Relaxed crystal structures

Li2Se (Pnma), relaxed in r2SCAN:
{"group": "Pnma", "cell": {"a": 6.622, "b": 3.995, "c": 7.595}, "sites": [["Li", "4c", 0.0229, 0.25, 0.6653], ["Li", "4c", 0.1405, 0.25, 0.071], ["Se", "4c", 0.7547, 0.25, 0.1113]]}

Li2Se (P63mc), relaxed in r2SCAN:
{"group": "P6_3mc", "cell": {"a": 4.199, "c": 13.933}, "sites": [["Se", "2a", 0, 0, 0], ["Se", "2b", "1/3", "2/3", 0.2487], ["Li", "2a", 0, 0, 0.3139], ["Li", "2b", "1/3", "2/3", 0.435], ["Li", "2b", "1/3", "2/3", 0.0601], ["Li", "2b", "1/3", "2/3", 0.6903]]}
